Relaxed crystal structures

AgAu2Zn2 (C2/m), relaxed in r2SCAN:
{"group": "C2/m", "cell": {"a": 8.562, "b": 4.08, "c": 5.983, "beta": 129.88}, "sites": [["Ag", "2a", 0, 0, 0], ["Au", "4i", 0.2096, 0, 0.6375], ["Zn", "4i", 0.4174, 0, 0.2205]]}

Cu2AuZn2 (I4/mmm), relaxed in r2SCAN:
{"group": "I4/mmm", "cell": {"a": 3.077, "c": 14.276}, "sites": [["Au", "2a", 0, 0, 0], ["Zn", "4e", 0, 0, 0.3856], ["Cu", "4e", 0, 0, 0.2048]]}

Cu3AuAl (P213), relaxed in r2SCAN:
{"group": "P2_13", "cell": {"a": 6.501}, "sites": [["Al", "4a", 0.6963, 0.6963, 0.6963], ["Au", "4a", 0.0588, 0.0588, 0.0588], ["Cu", "12b", 0.1242, 0.198, 0.4555]]}

Ca2CuAu2 (C2/c), relaxed in r2SCAN:
{"group": "C2/c", "cell": {"a": 10.251, "b": 5.715, "c": 7.817, "beta": 104.54}, "sites": [["Ca", "8f", 0.3507, 0.1326, 0.3517], ["Au", "8f", 0.1295, 0.1305, 0.0042], ["Cu", "4e", 0, 0.1559, 0.25]]}

Cu2AuBe2 (I4/mmm), relaxed in r2SCAN:
{"group": "I4/mmm", "cell": {"a": 2.894, "c": 13.383}, "sites": [["Au", "2a", 0, 0, 0], ["Be", "4e", 0, 0, 0.3859], ["Cu", "4e", 0, 0, 0.1981]]}

Cu2AuBeZn (I4mm), relaxed in r2SCAN:
{"group": "I4mm", "cell": {"a": 2.906, "c": 14.684}, "sites": [["Au", "2a", 0, 0, 0], ["Zn", "2a", 0, 0, 0.6267], ["Cu", "2a", 0, 0, 0.2255], ["Cu", "2a", 0, 0, 0.819], ["Be", "2a", 0, 0, 0.3987]]}

Cu2AuBeZn (I4mm), relaxed in r2SCAN:
{"group": "I4mm", "cell": {"a": 2.803, "c": 15.77}, "sites": [["Au", "2a", 0, 0, 0], ["Zn", "2a", 0, 0, 0.6217], ["Cu", "2a", 0, 0, 0.2231], ["Be", "2a", 0, 0, 0.8009], ["Cu", "2a", 0, 0, 0.3813]]}

Cu6Au3BeZn5 (Imm2), relaxed in r2SCAN:
{"group": "Imm2", "cell": {"a": 9.869, "b": 2.857, "c": 14.003}, "sites": [["Au", "2a", 0, 0, 0.002], ["Au", "4c", 0.3506, 0, 0.9964], ["Cu", "2a", 0, 0, 0.2032], ["Cu", "4c", 0.3277, 0, 0.2113], ["Be", "2a", 0, 0, 0.3856], ["Zn", "4c", 0.3259, 0, 0.3897], ["Zn", "2a", 0, 0, 0.6242], ["Zn", "4c", 0.3266, 0, 0.6134], ["Cu", "2a", 0, 0, 0.8026], ["Cu", "4c", 0.3493, 0, 0.8015]]}

Cu6Au3Be2Zn4 (Immm), relaxed in r2SCAN:
{"group": "Immm", "cell": {"a": 9.918, "b": 2.837, "c": 13.64}, "sites": [["Au", "2a", 0, 0, 0], ["Au", "4e", 0.3568, 0, 0], ["Cu", "4i", 0, 0, 0.2024], ["Cu", "8m", 0.3433, 0, 0.2009], ["Be", "4i", 0, 0, 0.382], ["Zn", "8m", 0.3251, 0, 0.3877]]}

Cu6Au3Be2Zn4 (I4/mmm), relaxed in r2SCAN:
{"group": "I4/mmm", "cell": {"a": 2.939, "c": 44.342}, "sites": [["Au", "2a", 0, 0, 0], ["Be", "4e", 0, 0, 0.4659], ["Cu", "4e", 0, 0, 0.0596], ["Cu", "4e", 0, 0, 0.4099], ["Zn", "4e", 0, 0, 0.1219], ["Au", "4e", 0, 0, 0.338], ["Zn", "4e", 0, 0, 0.2026], ["Cu", "4e", 0, 0, 0.2651]]}

Cu6Au3Be2Zn4 (C2/m), relaxed in r2SCAN:
{"group": "C2/m", "cell": {"a": 8.067, "b": 10.893, "c": 5.804, "beta": 130.59}, "sites": [["Au", "2a", 0, 0, 0], ["Au", "4g", 0, 0.3476, 0], ["Cu", "4i", 0.1916, 0, 0.591], ["Cu", "8j", 0.1914, 0.3403, 0.5977], ["Be", "4i", 0.427, 0, 0.2469], ["Zn", "8j", 0.4102, 0.3302, 0.2157]]}
